Relaxed structures from a DFT study of these cases:
- Ge in place of one Al atom in the top plane of the Al-terminated NiAl(100) surface
- Ge in place of one Al atom 2.9 Å below the Al-terminated NiAl(100) surface
- Ge in place of one Al atom 5.7 Å below the Al-terminated NiAl(100) surface

They can include metastable forms, forms that only their symmetry keeps from distorting, and reference structures, such as a clean host or a free molecule. Many lattices were held, and may come from another functional. Learned potentials proposed many of the starting structures, and made any amorphous part.

A slab (39 Al, 1 Ge and 32 Ni atoms), relaxed in rev-vdW-DF2 with the first 24 atoms held:
72
Lattice="8.1419 0 0 0 8.1419 0 0 0 25" pbc="T T F"
Al 2.035 0 5.5
Al 6.106 0 5.5
Al 0 2.035 5.5
Al 4.071 2.035 5.5
Al 2.035 4.071 5.5
Al 6.106 4.071 5.5
Al 0 6.106 5.5
Al 4.071 6.106 5.5
Ni 0 0 6.939
Ni 4.071 0 6.939
Ni 2.035 2.035 6.939
Ni 6.106 2.035 6.939
Ni 0 4.071 6.939
Ni 4.071 4.071 6.939
Ni 2.035 6.106 6.939
Ni 6.106 6.106 6.939
Al 2.035 0 8.379
Al 6.106 0 8.379
Al 0 2.035 8.379
Al 4.071 2.035 8.379
Al 2.035 4.071 8.379
Al 6.106 4.071 8.379
Al 0 6.106 8.379
Al 4.071 6.106 8.379
Ni 2.031 2.035 9.833
Ni 6.111 2.035 9.833
Ni 0 4.074 9.838
Ni 4.071 4.076 9.833
Ni 2.032 6.106 9.838
Ni 6.11 6.106 9.838
Ni 0 8.138 9.838
Ni 4.071 8.137 9.833
Al 4.071 2.035 11.246
Al 0 2.035 11.26
Al 2.034 4.073 11.258
Al 6.108 4.073 11.257
Al 0 6.106 11.265
Al 4.071 6.106 11.26
Al 2.034 8.14 11.258
Al 6.108 8.14 11.258
Ni 2.035 2.035 12.664
Ni 6.107 2.035 12.664
Ni 0 4.073 12.695
Ni 4.071 4.071 12.664
Ni 2.034 6.106 12.696
Ni 6.109 6.106 12.695
Ni 0 8.14 12.695
Ni 4.071 8.141 12.664
Al 2.042 0.006 14.122
Al 6.101 0.006 14.122
Al 0 2.035 14.139
Al 4.071 2.035 14.112
Al 2.041 4.065 14.122
Al 6.101 4.065 14.122
Al 4.071 6.106 14.139
Al 0.001 6.106 14.158
Ni 4.072 0.011 15.606
Ni 2.048 2.036 15.605
Ni 6.095 2.035 15.606
Ni -0.001 4.094 15.609
Ni 4.071 4.059 15.605
Ni 2.012 6.106 15.609
Ni 6.13 6.106 15.608
Ni 0.001 8.118 15.609
Al 0.001 2.035 16.974
Al 4.071 2.035 16.98
Al 2.034 4.073 16.964
Al 6.108 4.072 16.964
Al 4.072 6.105 16.974
Al 2.035 8.14 16.964
Al 6.109 8.139 16.964
Ge 0 6.106 17.302

A slab (39 Al, 1 Ge and 32 Ni atoms), relaxed in rev-vdW-DF2 with the first 24 atoms held:
72
Lattice="8.1419 0 0 0 8.1419 0 0 0 25" pbc="T T F"
Al 2.035 0 5.5
Al 6.106 0 5.5
Al 0 2.035 5.5
Al 4.071 2.035 5.5
Al 2.035 4.071 5.5
Al 6.106 4.071 5.5
Al 0 6.106 5.5
Al 4.071 6.106 5.5
Ni 0 0 6.939
Ni 4.071 0 6.939
Ni 2.035 2.035 6.939
Ni 6.106 2.035 6.939
Ni 0 4.071 6.939
Ni 4.071 4.071 6.939
Ni 2.035 6.106 6.939
Ni 6.106 6.106 6.939
Al 2.035 0 8.379
Al 6.106 0 8.379
Al 0 2.035 8.379
Al 4.071 2.035 8.379
Al 2.035 4.071 8.379
Al 6.106 4.071 8.379
Al 0 6.106 8.379
Al 4.071 6.106 8.379
Ni 4.071 0.003 9.835
Ni 2.038 2.035 9.835
Ni 6.103 2.035 9.835
Ni 0 4.074 9.834
Ni 4.071 4.068 9.835
Ni 2.032 6.106 9.835
Ni 6.11 6.107 9.835
Ni 0 8.139 9.835
Al 0 2.035 11.227
Al 2.034 0.001 11.255
Al 6.108 0.002 11.255
Al 4.071 2.035 11.264
Al 2.034 4.069 11.255
Al 6.107 4.07 11.255
Al 0 6.106 11.263
Al 4.071 6.106 11.251
Ni 0 0.008 12.69
Ni 2.027 2.035 12.69
Ni 6.114 2.036 12.69
Ni 0 4.063 12.69
Ni 4.071 4.075 12.668
Ni 2.039 6.106 12.668
Ni 6.103 6.106 12.668
Ni 4.071 8.138 12.668
Al 4.071 2.035 14.127
Ge 8.141 2.036 14.122
Al 2.065 4.102 14.126
Al 6.076 4.102 14.126
Al 0.001 6.106 14.127
Al 4.071 6.106 14.132
Al 2.066 8.11 14.126
Al 6.076 8.111 14.126
Ni 0 0.015 15.577
Ni 4.072 0.001 15.643
Ni 2.019 2.035 15.574
Ni 6.12 2.036 15.577
Ni -0.001 4.056 15.58
Ni 4.07 4.068 15.642
Ni 2.035 6.105 15.646
Ni 6.11 6.107 15.643
Al 2.021 0.017 16.979
Al 6.122 0.017 16.979
Al 0 2.035 17.033
Al 4.069 2.035 16.974
Al 2.021 4.053 16.98
Al 6.12 4.054 16.979
Al 0.001 6.107 16.975
Al 4.072 6.105 16.98

A slab (39 Al, 1 Ge and 32 Ni atoms), relaxed in rev-vdW-DF2 with the first 24 atoms held:
72
Lattice="8.1419 0 0 0 8.1419 0 0 0 25" pbc="T T F"
Al 2.035 0 5.5
Al 6.106 0 5.5
Al 0 2.035 5.5
Al 4.071 2.035 5.5
Al 2.035 4.071 5.5
Al 6.106 4.071 5.5
Al 0 6.106 5.5
Al 4.071 6.106 5.5
Ni 0 0 6.939
Ni 4.071 0 6.939
Ni 2.035 2.035 6.939
Ni 6.106 2.035 6.939
Ni 0 4.071 6.939
Ni 4.071 4.071 6.939
Ni 2.035 6.106 6.939
Ni 6.106 6.106 6.939
Al 2.035 0 8.379
Al 6.106 0 8.379
Al 0 2.035 8.379
Al 4.071 2.035 8.379
Al 2.035 4.071 8.379
Al 6.106 4.071 8.379
Al 0 6.106 8.379
Al 4.071 6.106 8.379
Ni 2.035 2.032 9.831
Ni 6.106 2.025 9.85
Ni 4.074 4.071 9.83
Ni 8.139 4.071 9.83
Ni 2.035 6.109 9.831
Ni 4.081 0 9.85
Ni 8.132 0 9.85
Ni 6.106 6.117 9.85
Al 2.035 -0.001 11.257
Ge 6.106 0 11.255
Al 0.023 2.059 11.256
Al 4.048 2.059 11.256
Al 2.035 4.07 11.256
Al 6.106 4.071 11.257
Al 0.023 6.082 11.256
Al 4.048 6.082 11.256
Ni 4.088 0 12.663
Ni 8.124 0 12.663
Ni 2.035 2.032 12.684
Ni 6.107 2.019 12.663
Ni 4.074 4.071 12.683
Ni 8.139 4.071 12.683
Ni 2.035 6.109 12.683
Ni 6.106 6.124 12.663
Al 2.035 -0.001 14.12
Al 4.075 2.032 14.127
Al 8.138 2.032 14.127
Al 2.036 4.071 14.125
Al 6.107 4.072 14.12
Al 4.074 6.11 14.127
Al 8.138 6.11 14.127
Al 6.106 0.001 14.16
Ni 4.07 0 15.628
Ni 8.14 0 15.628
Ni 2.036 2.033 15.607
Ni 6.107 2.037 15.63
Ni -0.001 4.072 15.61
Ni 4.074 4.071 15.608
Ni 2.035 6.108 15.609
Ni 6.106 6.108 15.628
Al 2.034 0 16.976
Al 6.105 0.001 16.994
Al 0.006 2.041 16.978
Al 4.065 2.041 16.979
Al 2.037 4.07 16.975
Al 6.107 4.073 16.976
Al 0.005 6.102 16.979
Al 4.065 6.101 16.979
